Relaxed structures from a DFT study of gaseous ZrF; name: zirconium monofluoride

They can include metastable forms and fragments. An ion may have rearranged or come apart. Learned potentials proposed many of the starting structures.

The neutral form of ZrF (1 F and 1 Zr atoms, doublet), relaxed in ωB97X-D3(BJ):
2
pbc="F F F"
Zr 0.714 -0.29 -0.523
F -0.714 0.29 0.523

The cation of ZrF (1 F and 1 Zr atoms, charge +1, triplet), relaxed in ωB97X-D3(BJ):
2
pbc="F F F"
Zr 0.701 -0.306 -0.5
F -0.701 0.306 0.5

The anion of ZrF (1 F and 1 Zr atoms, charge -1, triplet), relaxed in ωB97X-D3(BJ):
2
pbc="F F F"
Zr 0.729 -0.311 -0.574
F -0.729 0.311 0.574
